Relaxed point defects in La2ZrTe4Se (Pnma)

Each is one defect in a periodic cell, named by the atoms that it adds and removes. Nearby atoms may have rearranged, and its site needn't be the most stable one. Unless it was free, the lattice is the bulk crystal's, which may come from another functional.

One interstitial Zr atom (La16Se8Te32Zr9, charge +4), loosely relaxed in r2SCAN+rVV10:
65
Lattice="0 9.111 -8.1512 0 9.111 8.1512 12.6097 0 0" pbc="T T T"
La 2.309 8.927 -7.749
Te 5.474 9.534 -6.657
Te 2.773 6.823 -5.333
Te 11.404 9.194 -5.25
Te 2.172 11.391 -5.32
Zr 12.582 6.663 -4.747
Se 6.25 6.808 -4.584
La 8.182 9.095 -4.563
La 4.361 4.522 -3.579
Se 6.289 11.387 -3.578
La 4.264 9.113 -3.535
La 4.266 13.66 -3.533
Zr 0.052 11.388 -3.134
Te 10.17 6.837 -2.979
Te 9.832 11.386 -2.736
Te 0.932 4.91 -2.577
Te 0.895 8.702 -2.557
Te 0.895 14.077 -2.56
Te 7.196 4.961 -1.489
Te 7.182 8.711 -1.477
Te 7.184 14.062 -1.477
Te 3.686 2.278 -1.27
Te 3.575 11.383 -1.297
Te 3.928 6.896 -1.189
Te 3.93 15.878 -1.189
Se 0.196 2.278 -0.701
Zr 6.528 2.276 -0.71
La 10.503 4.698 -0.654
Zr 6.436 11.388 -0.717
La 10.562 9.115 -0.495
La 10.562 13.659 -0.496
Se 0.032 11.387 -0.41
La 2.307 4.739 0.403
La 2.06 9.109 0.537
La 2.059 13.665 0.521
Se 0.007 6.765 0.558
Se 0.007 16.012 0.559
Zr 6.185 6.848 0.722
Zr 6.186 15.926 0.721
Te 8.992 2.277 1.127
Te 8.745 11.388 1.142
Te 9.009 6.829 1.265
Te 9.01 15.946 1.264
Te 5.476 4.13 1.497
Te 5.447 9.517 1.477
Te 5.446 13.259 1.476
Zr 12.201 2.278 1.668
Te 11.754 9.54 2.549
Te 11.755 13.239 2.548
Te 2.772 6.837 2.822
Te 11.406 4.471 2.898
Te 2.524 11.392 2.913
Zr 12.58 7.005 3.404
La 8.337 9.105 3.549
La 8.338 13.67 3.548
La 8.184 4.569 3.589
Se 6.249 6.856 3.568
La 4.357 9.144 4.572
Zr 0.204 11.389 4.645
Se 6.423 11.387 4.592
Te 10.17 6.827 5.172
Te 9.972 11.388 5.332
Te 0.926 8.757 5.574
Te 7.195 8.702 6.661
La 10.504 8.965 7.495

One interstitial Zr atom (La16Se8Te32Zr9, charge +3, atomic moments summing to 0.6 μB), relaxed in r2SCAN+rVV10:
65
Lattice="0 9.111 -8.1512 0 9.111 8.1512 12.6097 0 0" pbc="T T T"
La 2.259 8.964 -7.681
Te 5.489 9.526 -6.65
Te 2.776 6.817 -5.324
Te 11.429 9.179 -5.285
Te 2.211 11.39 -5.301
Zr 12.586 6.669 -4.73
Se 6.251 6.804 -4.58
La 8.205 9.087 -4.574
La 4.353 4.519 -3.564
Se 6.302 11.387 -3.581
La 4.266 9.12 -3.541
La 4.268 13.654 -3.54
Zr 0.052 11.39 -3.176
Te 10.171 6.829 -2.966
Te 9.839 11.389 -2.748
Te 0.941 4.908 -2.573
Te 0.899 8.715 -2.551
Te 0.901 14.065 -2.549
Te 7.196 4.959 -1.489
Te 7.171 8.713 -1.486
Te 7.174 14.062 -1.487
Te 3.583 11.387 -1.297
Te 3.687 2.278 -1.247
Te 3.91 6.874 -1.179
Te 3.908 15.899 -1.177
Se 0.167 2.279 -0.779
Zr 6.533 2.274 -0.705
Zr 6.44 11.388 -0.718
La 10.512 4.698 -0.62
La 10.569 9.121 -0.503
La 10.569 13.657 -0.505
Se 0.037 11.389 -0.433
La 2.257 4.703 0.47
La 2.063 9.108 0.52
La 2.062 13.667 0.521
Se 0.006 6.792 0.562
Se 0.007 15.986 0.563
Zr 6.179 6.848 0.719
Zr 6.179 15.924 0.718
Te 8.994 2.276 1.127
Te 8.748 11.39 1.14
Te 8.999 6.856 1.264
Te 8.999 15.92 1.264
Te 5.49 4.135 1.502
Te 5.448 9.516 1.481
Te 5.45 13.257 1.482
Zr 12.201 2.275 1.582
Te 11.742 9.53 2.549
Te 11.741 13.246 2.547
Te 2.776 6.846 2.826
Te 11.431 4.487 2.858
Te 2.524 11.387 2.913
Zr 12.585 6.997 3.421
La 8.207 4.578 3.576
Se 6.251 6.859 3.571
La 8.335 9.108 3.55
La 8.337 13.668 3.552
La 4.35 9.144 4.588
Zr 0.189 11.39 4.625
Se 6.415 11.386 4.597
Te 10.169 6.836 5.183
Te 9.957 11.387 5.331
Te 0.933 8.759 5.578
Te 7.195 8.7 6.66
La 10.512 8.966 7.529

Se in place of one La atom (La15Se9Te32Zr8, charge -1), loosely relaxed in r2SCAN+rVV10:
64
Lattice="0 9.111 -8.1512 0 9.111 8.1512 12.6097 0 0" pbc="T T T"
La 2.043 9.071 -7.591
Te 5.476 9.492 -6.63
Te 11.825 9.508 -5.554
Te 2.678 6.834 -5.279
Te 2.474 11.358 -5.157
Zr 12.433 6.797 -4.789
Se 6.253 6.824 -4.589
La 8.298 9.102 -4.613
Se 6.374 11.39 -3.555
La 4.285 4.502 -3.528
La 4.333 9.108 -3.463
La 4.28 13.628 -3.502
Zr 0.136 11.483 -3.348
Te 10.17 6.891 -2.916
Te 9.894 11.418 -2.897
Te 0.987 8.775 -2.672
Te 0.892 14.114 -2.555
Te 0.805 4.983 -2.529
Te 7.198 4.928 -1.501
Te 7.129 8.73 -1.505
Te 7.192 14.064 -1.501
Te 3.639 2.202 -1.25
Te 3.851 6.763 -1.155
Te 3.564 11.37 -1.187
Te 3.854 15.939 -1.096
Zr 6.475 2.255 -0.718
Zr 6.373 11.399 -0.712
La 10.555 4.485 -0.579
Se 12.562 11.531 -0.588
La 10.538 13.728 -0.58
Se 0.095 2.292 -0.509
La 10.451 9.306 -0.5
Se 0.677 8.749 0.006
La 2.227 4.51 0.54
Se 12.559 15.944 0.515
La 2.025 13.638 0.558
Se 12.573 6.49 0.725
Zr 6.133 6.84 0.693
Zr 6.188 15.939 0.708
Te 8.795 2.241 1.113
Te 8.728 11.478 1.114
Te 9 6.827 1.2
Te 9.03 15.992 1.26
Te 5.507 4.125 1.509
Te 5.561 9.5 1.529
Te 5.463 13.285 1.517
Te 11.75 13.257 2.548
Te 11.702 4.215 2.576
Te 11.708 9.475 2.591
Te 2.788 6.773 2.8
Te 2.482 11.391 2.941
Zr 12.594 6.854 3.433
La 8.308 4.609 3.509
La 8.293 9.095 3.502
Se 6.251 6.814 3.563
La 8.331 13.706 3.56
La 4.265 9.103 4.533
Se 6.385 11.384 4.595
Zr 0.221 11.421 4.752
Te 10.179 6.868 5.172
Te 9.949 11.354 5.276
Te 0.919 8.756 5.592
Te 7.178 8.7 6.638
La 10.648 9.135 7.594

Se in place of one La atom (La15Se9Te32Zr8, charge -3), loosely relaxed in r2SCAN+rVV10:
64
Lattice="0 9.111 -8.1512 0 9.111 8.1512 12.6097 0 0" pbc="T T T"
La 2.034 9.075 -7.624
Te 5.452 9.454 -6.637
Te 11.769 9.575 -5.626
Te 2.661 6.791 -5.325
Te 2.475 11.333 -5.203
Zr 12.419 6.931 -4.784
Se 6.219 6.776 -4.61
La 8.259 9.075 -4.555
La 4.24 4.479 -3.565
Se 6.393 11.33 -3.564
La 4.358 13.529 -3.471
La 4.207 9.073 -3.435
Zr 0.132 11.503 -3.412
Te 10.151 6.926 -2.893
Te 9.927 11.327 -2.841
Te 0.888 14.182 -2.685
Te 0.768 4.966 -2.556
Te 0.899 8.798 -2.617
Te 7.181 4.917 -1.507
Te 6.985 8.659 -1.541
Te 7.201 14.025 -1.518
Te 3.63 2.194 -1.282
Te 3.822 6.678 -1.181
Te 3.568 11.37 -1.183
Te 3.87 15.936 -1.133
Zr 6.474 2.24 -0.729
Zr 6.393 11.33 -0.726
Se 0.037 2.251 -0.568
La 10.512 4.519 -0.568
Se 0.035 11.697 -0.609
La 10.516 13.716 -0.617
La 11.131 9.221 -0.32
La 2.142 4.484 0.529
Se 0.156 6.805 0.505
La 2.01 13.689 0.465
Se 12.54 15.988 0.476
Zr 6.104 6.784 0.696
Zr 6.174 15.897 0.703
Te 8.757 11.411 1.046
Te 8.776 2.239 1.147
Se 1.297 8.864 1.106
Te 8.993 6.882 1.158
Te 9.003 15.992 1.26
Te 5.517 4.061 1.49
Te 5.502 9.461 1.507
Te 5.46 13.232 1.491
Te 11.799 4.322 2.497
Te 11.658 13.352 2.571
Te 2.941 6.53 2.829
Te 11.25 9.565 2.818
Te 2.322 11.349 2.863
Zr 0.111 7.061 3.205
La 8.41 4.61 3.507
La 8.176 9.114 3.517
La 8.325 13.684 3.507
Se 6.283 6.746 3.57
La 4.214 9.057 4.484
Se 6.3 11.378 4.568
Zr 0.063 11.424 4.747
Te 10.262 6.862 5.111
Te 9.809 11.43 5.389
Te 0.989 8.793 5.489
Te 7.167 8.671 6.644
La 10.583 9.12 7.601

Se in place of one La atom (La15Se9Te32Zr8, charge -5), loosely relaxed in r2SCAN+rVV10:
64
Lattice="0 9.111 -8.1512 0 9.111 8.1512 12.6097 0 0" pbc="T T T"
La 2.051 9.097 -7.643
Te 5.429 9.464 -6.673
Te 11.759 9.563 -5.603
Te 2.671 6.84 -5.338
Te 2.47 11.325 -5.203
Zr 12.423 6.925 -4.771
Se 6.233 6.816 -4.638
La 8.314 9.067 -4.554
Se 6.436 11.31 -3.588
La 4.303 4.564 -3.513
La 4.219 9.082 -3.445
Zr 0.144 11.496 -3.367
La 4.433 13.491 -3.443
Te 10.143 6.932 -2.893
Te 9.941 11.279 -2.768
Te 0.884 14.183 -2.674
Te 0.748 4.999 -2.579
Te 0.946 8.791 -2.586
Te 6.981 8.639 -1.566
Te 7.168 4.907 -1.501
Te 7.244 14.036 -1.538
Te 3.615 2.165 -1.341
Te 3.611 11.351 -1.167
Te 3.911 16.025 -1.236
Te 3.789 6.735 -1.132
Zr 6.452 2.207 -0.766
Zr 6.455 11.326 -0.759
Se -0.001 2.272 -0.553
La 10.564 13.687 -0.608
La 10.476 4.536 -0.487
Se 0.112 11.678 -0.545
La 11.309 9.128 -0.267
La 1.997 4.455 0.408
Se 12.485 6.55 0.384
La 2.11 13.768 0.4
Se 12.56 15.971 0.494
Zr 6.1 6.774 0.705
Zr 6.187 15.932 0.656
Te 8.781 11.398 1.046
Te 8.754 2.228 1.158
Te 8.963 6.923 1.173
Te 9.016 15.949 1.28
Te 5.575 9.496 1.444
Te 5.543 4.043 1.479
Te 5.501 13.261 1.463
Se 1.641 8.875 1.712
Te 11.763 4.233 2.598
Te 11.559 13.374 2.604
Te 2.926 6.249 2.774
Te 11.295 9.561 2.803
Te 2.332 11.824 2.969
Zr 0.162 7.021 3.122
La 8.422 4.616 3.495
La 8.149 9.119 3.545
La 8.304 13.656 3.512
Se 6.253 6.767 3.573
La 3.639 9.108 3.932
Se 6.244 11.343 4.549
Zr 0.017 11.477 4.766
Te 10.281 6.834 5.084
Te 9.778 11.432 5.398
Te 0.823 8.812 5.549
Te 7.344 8.672 6.689
La 10.575 9.092 7.594

Se in place of one La atom (La15Se9Te32Zr8, charge -2, atomic moments summing to 0.6 μB), loosely relaxed in r2SCAN+rVV10:
64
Lattice="0 9.111 -8.1512 0 9.111 8.1512 12.6097 0 0" pbc="T T T"
La 2.037 9.078 -7.598
Te 5.479 9.498 -6.635
Te 11.742 9.518 -5.588
Te 2.703 6.814 -5.322
Te 2.467 11.388 -5.206
Zr 12.453 6.837 -4.813
Se 6.255 6.825 -4.592
La 8.308 9.1 -4.606
Se 6.365 11.394 -3.564
La 4.271 4.5 -3.541
La 4.312 9.115 -3.481
La 4.267 13.631 -3.504
Zr 0.12 11.435 -3.38
Te 10.19 6.892 -2.92
Te 9.882 11.401 -2.855
Te 0.991 8.788 -2.767
Te 0.91 14.081 -2.571
Te 0.805 4.986 -2.531
Te 7.199 4.946 -1.502
Te 7.143 8.736 -1.508
Te 7.172 14.073 -1.504
Te 3.642 2.204 -1.251
Te 3.874 6.761 -1.175
Te 3.579 11.362 -1.192
Te 3.859 15.956 -1.106
Zr 6.476 2.275 -0.719
Zr 6.391 11.401 -0.723
La 10.557 4.497 -0.562
Se 12.604 11.524 -0.591
La 10.575 13.696 -0.574
Se 0.086 2.285 -0.504
La 10.597 9.272 -0.47
Se 0.809 8.64 0.058
La 2.229 4.533 0.523
La 2.023 13.626 0.541
Se 12.567 15.949 0.502
Zr 6.138 6.853 0.689
Zr 6.186 15.942 0.709
Se 12.561 6.491 0.767
Te 8.782 2.25 1.123
Te 8.751 11.463 1.102
Te 8.996 6.831 1.208
Te 9.027 15.976 1.254
Te 5.499 4.141 1.502
Te 5.565 9.512 1.522
Te 5.464 13.283 1.507
Te 11.649 4.212 2.606
Te 11.747 13.272 2.563
Te 11.582 9.461 2.69
Te 2.783 6.784 2.8
Te 2.456 11.383 2.945
La 8.308 4.609 3.529
Zr 12.58 6.845 3.458
La 8.306 9.11 3.513
Se 6.251 6.824 3.562
La 8.333 13.708 3.551
La 4.269 9.108 4.519
Se 6.375 11.398 4.59
Zr 0.183 11.404 4.762
Te 10.172 6.851 5.21
Te 9.913 11.403 5.321
Te 0.92 8.751 5.598
Te 7.173 8.713 6.641
La 10.62 9.137 7.598

Se in place of one La atom (La15Se9Te32Zr8, charge -4, atomic moments summing to 0.6 μB), relaxed in r2SCAN+rVV10:
64
Lattice="0 9.111 -8.1512 0 9.111 8.1512 12.6097 0 0" pbc="T T T"
La 2.039 9.097 -7.629
Te 5.442 9.46 -6.666
Te 11.771 9.573 -5.634
Te 2.662 6.818 -5.334
Te 2.472 11.343 -5.214
Zr 12.42 6.934 -4.8
Se 6.22 6.808 -4.635
La 8.266 9.074 -4.595
Se 6.395 11.306 -3.57
La 4.303 4.545 -3.513
La 4.191 9.081 -3.446
Zr 0.142 11.467 -3.392
La 4.404 13.496 -3.441
Te 10.107 6.906 -2.958
Te 9.913 11.323 -2.859
Te 0.715 5.008 -2.585
Te 0.872 8.771 -2.583
Te 0.875 14.145 -2.649
Te 7.013 8.645 -1.55
Te 7.165 4.905 -1.514
Te 7.227 14.026 -1.537
Te 3.624 2.206 -1.286
Te 3.581 11.34 -1.156
Te 3.884 15.985 -1.196
Te 3.785 6.736 -1.14
Zr 6.469 2.208 -0.752
Zr 6.422 11.326 -0.744
Se 0.002 2.285 -0.574
Se 0.049 11.569 -0.564
La 10.573 13.684 -0.634
La 10.523 4.584 -0.509
La 10.922 9.156 -0.466
La 1.918 4.506 0.394
Se 12.482 6.743 0.43
La 2.025 13.713 0.44
Se 12.554 15.977 0.485
Zr 6.096 6.779 0.703
Zr 6.186 15.919 0.664
Te 8.772 11.408 1.032
Te 8.779 2.244 1.131
Te 8.952 6.899 1.172
Te 9.015 15.948 1.257
Te 5.588 4.055 1.51
Te 5.595 9.487 1.489
Te 5.485 13.254 1.475
Se 1.977 8.809 2
Te 11.785 4.26 2.57
Te 11.605 13.369 2.568
Te 2.905 6.283 2.747
Te 11.418 9.579 2.663
Te 2.351 11.721 2.984
Zr 0.153 7.026 3.186
La 8.402 4.616 3.477
La 8.237 9.116 3.516
La 8.3 13.657 3.498
Se 6.256 6.792 3.585
La 3.898 9.086 4.213
Se 6.264 11.33 4.561
Zr 0.031 11.466 4.742
Te 10.281 6.859 5.069
Te 9.806 11.433 5.363
Te 0.854 8.811 5.564
Te 7.313 8.667 6.67
La 10.579 9.107 7.578

Se in place of one Zr atom (La16Se9Te32Zr7, charge -2), loosely relaxed in r2SCAN+rVV10:
64
Lattice="0 9.111 -8.1512 0 9.111 8.1512 12.6097 0 0" pbc="T T T"
La 1.957 9.103 -7.592
Te 5.387 9.506 -6.662
Te 11.617 9.473 -5.618
Te 2.7 6.801 -5.342
Te 2.381 11.388 -5.18
Zr 12.447 6.864 -4.817
Se 6.239 6.825 -4.606
La 8.344 9.108 -4.617
Se 6.281 11.39 -3.682
La 4.298 4.534 -3.563
La 4.277 9.128 -3.539
La 4.275 13.65 -3.536
Te 10.146 6.836 -2.976
Se 0.699 11.388 -2.96
Te 0.841 4.958 -2.576
Te 0.928 8.658 -2.588
Te 9.575 11.389 -2.605
Te 0.924 14.115 -2.583
Te 7.144 4.936 -1.504
Te 7.097 8.632 -1.549
Te 7.097 14.147 -1.549
Te 3.562 2.276 -1.267
Te 3.757 11.384 -1.214
Te 3.839 6.784 -1.118
Te 3.836 15.988 -1.118
Zr 6.679 11.389 -0.825
Zr 6.398 2.277 -0.712
La 10.628 9.145 -0.552
La 10.634 13.63 -0.552
Se 0.034 2.277 -0.528
La 10.574 4.557 -0.534
Se 0.065 11.387 -0.354
Se 12.566 6.867 0.495
La 2.055 9.093 0.49
La 2.06 13.678 0.49
Se 12.57 15.905 0.495
La 1.957 4.561 0.559
Zr 6.148 6.828 0.708
Zr 6.147 15.946 0.708
Te 8.722 2.277 1.097
Te 8.984 6.867 1.218
Te 8.835 11.388 1.184
Te 8.982 15.907 1.217
Te 5.387 4.158 1.491
Te 5.537 9.535 1.469
Te 5.537 13.24 1.468
Te 11.617 4.193 2.536
Te 11.755 9.487 2.584
Te 11.759 13.289 2.585
Te 2.701 6.862 2.807
Te 2.481 11.385 2.951
Zr 12.449 6.802 3.335
La 8.354 4.564 3.539
Se 6.239 6.839 3.547
La 8.32 9.086 3.531
La 8.318 13.686 3.533
La 4.297 9.129 4.589
Se 6.36 11.385 4.593
Zr 0.15 11.387 4.784
Te 10.152 6.832 5.178
Te 9.91 11.385 5.313
Te 0.847 8.708 5.573
Te 7.146 8.728 6.648
La 10.577 9.105 7.617

Se in place of one Zr atom (La16Se9Te32Zr7, charge -1, atomic moments summing to 0.6 μB), loosely relaxed in r2SCAN+rVV10:
64
Lattice="0 9.111 -8.1512 0 9.111 8.1512 12.6097 0 0" pbc="T T T"
La 1.985 9.075 -7.611
Te 5.411 9.52 -6.644
Te 11.721 9.452 -5.698
Te 2.712 6.808 -5.326
Te 2.487 11.388 -5.18
Zr 12.471 6.835 -4.79
Se 6.26 6.839 -4.591
La 8.382 9.11 -4.595
Se 6.39 11.388 -3.579
La 4.294 4.539 -3.534
La 4.306 9.109 -3.521
Se 0.286 11.387 -3.539
La 4.306 13.666 -3.523
Te 10.145 6.867 -2.96
Te 10.019 11.389 -2.832
Te 0.846 4.973 -2.565
Te 0.873 8.746 -2.607
Te 0.869 14.028 -2.61
Te 7.131 4.953 -1.5
Te 7.128 8.711 -1.509
Te 7.126 14.068 -1.513
Te 3.612 11.387 -1.261
Te 3.577 2.277 -1.237
Te 3.823 6.839 -1.12
Te 3.821 15.934 -1.116
Zr 6.425 2.278 -0.704
Zr 6.462 11.389 -0.723
La 10.576 4.57 -0.582
Se 0.04 2.277 -0.547
La 10.653 9.18 -0.514
La 10.654 13.595 -0.513
Se 0.102 11.386 -0.21
La 1.983 4.588 0.539
Se 12.564 6.891 0.489
La 2.019 9.141 0.536
La 2.017 13.632 0.536
Se 12.565 15.884 0.49
Zr 6.153 6.827 0.72
Zr 6.152 15.949 0.72
Te 8.754 2.273 1.104
Te 8.757 11.387 1.13
Te 8.993 6.852 1.221
Te 8.994 15.925 1.223
Te 5.407 4.148 1.505
Te 5.466 9.51 1.51
Te 5.466 13.265 1.508
Te 11.719 4.213 2.453
Te 11.695 9.481 2.641
Te 11.696 13.296 2.641
Te 2.71 6.853 2.824
Te 2.468 11.387 3.001
Zr 12.469 6.831 3.36
La 8.38 4.55 3.549
La 8.321 9.08 3.539
La 8.321 13.695 3.538
Se 6.259 6.825 3.56
La 4.288 9.122 4.624
Se 6.358 11.386 4.602
Zr 0.132 11.388 4.795
Te 10.144 6.795 5.19
Te 9.885 11.387 5.322
Te 0.845 8.694 5.585
Te 7.129 8.712 6.652
La 10.578 9.093 7.568

Te in place of one La atom (La15Se8Te33Zr8, charge +1), relaxed in r2SCAN+rVV10:
64
Lattice="0 9.111 -8.1512 0 9.111 8.1512 12.6097 0 0" pbc="T T T"
La 2.02 9.07 -7.611
Te 5.471 9.536 -6.655
Te 11.851 9.472 -5.463
Te 2.676 6.823 -5.309
Te 2.479 11.383 -5.173
Zr 12.431 6.708 -4.801
Se 6.225 6.852 -4.615
La 8.338 9.091 -4.604
La 4.19 4.449 -3.624
La 4.355 9.15 -3.596
Se 6.377 11.381 -3.547
La 4.28 13.648 -3.512
Zr 0.157 11.528 -3.32
Te 10.13 6.799 -2.938
Te 9.932 11.412 -2.869
Te 0.797 8.779 -2.688
Te 0.93 14.146 -2.576
Te 0.849 4.952 -2.548
Te 6.905 5.041 -1.542
Te 7.243 8.735 -1.471
Te 7.131 14.058 -1.499
Te 3.601 2.249 -1.227
Te 3.565 11.254 -1.207
Te 4.026 6.766 -1.109
Te 3.848 15.954 -1.112
Zr 6.441 2.289 -0.698
Zr 6.412 11.386 -0.699
La 10.613 4.477 -0.574
Se 0.017 11.482 -0.552
Se 0.065 2.261 -0.499
La 10.603 9.2 -0.497
La 10.552 13.667 -0.539
Te 1.986 8.589 -0.034
Se 12.592 6.801 0.539
La 2.017 13.632 0.534
Se 12.54 15.927 0.52
La 2.056 4.499 0.589
Zr 6.169 15.969 0.702
Zr 6.301 6.892 0.801
Te 8.802 2.285 1.112
Te 8.744 11.422 1.11
Te 9.115 6.796 1.254
Te 9.016 15.973 1.25
Te 5.502 4.189 1.539
Te 5.532 9.508 1.548
Te 5.431 13.285 1.485
Te 11.791 4.222 2.545
Te 11.725 13.206 2.544
Te 11.656 9.52 2.613
Te 2.707 6.837 2.791
Te 2.432 11.327 2.918
Zr 12.481 6.889 3.398
La 8.335 9.112 3.55
La 8.267 13.697 3.527
La 8.304 4.571 3.551
Se 6.275 6.831 3.598
La 4.27 9.132 4.577
Se 6.361 11.402 4.594
Zr 0.173 11.382 4.751
Te 10.151 6.823 5.21
Te 9.879 11.436 5.326
Te 0.843 8.731 5.595
Te 7.155 8.736 6.654
La 10.602 9.111 7.595

Te in place of one La atom (La15Se8Te33Zr8, charge -1), relaxed in r2SCAN+rVV10:
64
Lattice="0 9.111 -8.1512 0 9.111 8.1512 12.6097 0 0" pbc="T T T"
La 2.052 9.081 -7.591
Te 5.471 9.495 -6.635
Te 11.802 9.515 -5.565
Te 2.695 6.823 -5.295
Te 2.476 11.386 -5.182
Zr 12.449 6.812 -4.802
Se 6.261 6.826 -4.593
La 8.306 9.105 -4.604
Se 6.381 11.389 -3.559
La 4.304 4.507 -3.535
La 4.335 9.116 -3.483
La 4.292 13.629 -3.51
Zr 0.128 11.507 -3.374
Te 10.185 6.896 -2.922
Te 9.892 11.403 -2.865
Te 1 8.814 -2.725
Te 0.917 14.129 -2.57
Te 0.813 5.006 -2.532
Te 7.207 4.93 -1.505
Te 7.132 8.721 -1.509
Te 7.194 14.065 -1.5
Te 3.647 2.21 -1.256
Te 3.88 6.764 -1.166
Te 3.587 11.382 -1.196
Te 3.87 15.948 -1.104
Zr 6.481 2.257 -0.72
Zr 6.397 11.39 -0.715
La 10.561 4.49 -0.574
Se 12.574 11.598 -0.611
La 10.52 13.747 -0.571
Se 0.104 2.31 -0.5
La 10.502 9.289 -0.493
Te 0.907 8.882 0.139
La 2.235 4.518 0.528
La 2.04 13.664 0.546
Se 12.566 15.952 0.51
Se 12.586 6.495 0.729
Zr 6.147 6.839 0.695
Zr 6.194 15.94 0.71
Te 8.796 2.24 1.114
Te 8.745 11.463 1.114
Te 9.009 6.835 1.208
Te 9.035 16.005 1.264
Te 5.515 4.127 1.503
Te 5.554 9.497 1.523
Te 5.48 13.282 1.512
Te 11.641 4.206 2.614
Te 11.707 9.489 2.644
Te 11.746 13.27 2.555
Te 2.797 6.764 2.805
Te 2.479 11.408 2.944
Zr 12.592 6.838 3.438
La 8.319 4.601 3.519
La 8.279 9.097 3.504
Se 6.256 6.814 3.563
La 8.342 13.708 3.554
La 4.269 9.106 4.532
Se 6.392 11.385 4.592
Zr 0.225 11.44 4.771
Te 10.177 6.88 5.181
Te 9.947 11.358 5.281
Te 0.928 8.763 5.596
Te 7.169 8.701 6.636
La 10.656 9.148 7.596

Te in place of one La atom (La15Se8Te33Zr8, charge -3), relaxed in r2SCAN+rVV10:
64
Lattice="0 9.111 -8.1512 0 9.111 8.1512 12.6097 0 0" pbc="T T T"
La 2.042 9.096 -7.636
Te 5.455 9.468 -6.641
Te 11.762 9.574 -5.618
Te 2.681 6.806 -5.348
Te 2.478 11.342 -5.215
Zr 12.438 6.931 -4.792
Se 6.235 6.803 -4.606
La 8.291 9.084 -4.548
Se 6.411 11.329 -3.556
La 4.292 4.532 -3.537
La 4.377 13.515 -3.463
La 4.226 9.088 -3.446
Zr 0.139 11.509 -3.403
Te 10.169 6.913 -2.898
Te 9.93 11.326 -2.821
Te 0.922 14.189 -2.687
Te 0.855 4.941 -2.617
Te 0.917 8.805 -2.625
Te 7.171 4.928 -1.506
Te 7.009 8.666 -1.526
Te 7.204 14.028 -1.51
Te 3.633 2.213 -1.3
Te 3.843 6.714 -1.165
Te 3.577 11.378 -1.186
Te 3.878 15.957 -1.144
Zr 6.477 2.247 -0.729
Zr 6.4 11.331 -0.711
Se 0.036 2.254 -0.565
Se 0.025 11.726 -0.618
La 10.5 13.723 -0.612
La 10.561 4.551 -0.518
La 11.141 9.219 -0.337
Se 0.059 6.732 0.444
La 2.013 13.729 0.43
La 2.115 4.513 0.512
Se 12.543 16.001 0.471
Zr 6.113 6.788 0.713
Zr 6.173 15.91 0.706
Te 8.787 2.248 1.143
Te 1.516 9.012 1.145
Te 8.754 11.422 1.066
Te 8.99 6.891 1.167
Te 9 16.002 1.258
Te 5.524 4.062 1.492
Te 5.515 9.469 1.52
Te 5.446 13.249 1.499
Te 11.803 4.288 2.548
Te 11.647 13.36 2.569
Te 2.954 6.48 2.835
Te 11.267 9.558 2.806
Te 2.278 11.358 2.834
Zr 0.12 7.036 3.198
La 8.422 4.608 3.511
La 8.193 9.119 3.524
La 8.335 13.697 3.511
Se 6.294 6.751 3.583
La 4.229 9.05 4.483
Se 6.3 11.385 4.567
Zr 0.026 11.422 4.761
Te 10.269 6.87 5.115
Te 9.805 11.455 5.4
Te 0.994 8.794 5.476
Te 7.175 8.678 6.645
La 10.58 9.128 7.605

Te in place of one La atom (La15Se8Te33Zr8, charge -5), loosely relaxed in r2SCAN+rVV10:
64
Lattice="0 9.111 -8.1512 0 9.111 8.1512 12.6097 0 0" pbc="T T T"
La 2.064 9.101 -7.64
Te 5.441 9.463 -6.665
Te 11.766 9.565 -5.604
Te 2.678 6.838 -5.336
Te 2.479 11.332 -5.199
Zr 12.429 6.928 -4.773
Se 6.244 6.812 -4.633
La 8.32 9.062 -4.549
Se 6.434 11.306 -3.579
La 4.313 4.572 -3.501
La 4.224 9.082 -3.439
Zr 0.148 11.497 -3.365
La 4.441 13.5 -3.44
Te 10.151 6.924 -2.892
Te 9.942 11.279 -2.771
Te 0.919 14.182 -2.679
Te 0.753 5.002 -2.567
Te 0.943 8.788 -2.596
Te 6.989 8.632 -1.562
Te 7.172 4.901 -1.507
Te 7.253 14.033 -1.534
Te 3.627 2.183 -1.318
Te 3.618 11.362 -1.168
Te 3.925 16.02 -1.222
Te 3.807 6.727 -1.124
Zr 6.464 2.199 -0.759
Zr 6.461 11.322 -0.752
Se 0.007 2.26 -0.551
Se 0.101 11.693 -0.564
La 10.564 13.692 -0.614
La 10.466 4.516 -0.495
La 11.294 9.134 -0.283
La 1.99 4.468 0.424
Se 12.454 6.525 0.387
La 2.112 13.769 0.407
Se 12.574 15.977 0.485
Zr 6.115 6.77 0.712
Zr 6.2 15.93 0.666
Te 8.793 11.399 1.05
Te 8.763 2.217 1.161
Te 8.971 6.915 1.173
Te 9.027 15.95 1.282
Te 5.561 4.043 1.491
Te 1.735 8.933 1.454
Te 5.61 9.494 1.457
Te 5.508 13.259 1.47
Te 11.762 4.219 2.602
Te 11.579 13.373 2.6
Te 2.945 6.291 2.786
Te 11.337 9.56 2.791
Te 2.349 11.831 3
Zr 0.157 6.991 3.124
La 8.431 4.614 3.494
La 8.188 9.111 3.546
La 8.318 13.654 3.507
Se 6.264 6.78 3.586
La 3.762 9.136 4.017
Se 6.242 11.319 4.556
Zr 0.03 11.476 4.771
Te 10.3 6.843 5.083
Te 9.787 11.417 5.396
Te 0.865 8.807 5.52
Te 7.359 8.665 6.699
La 10.588 9.089 7.595
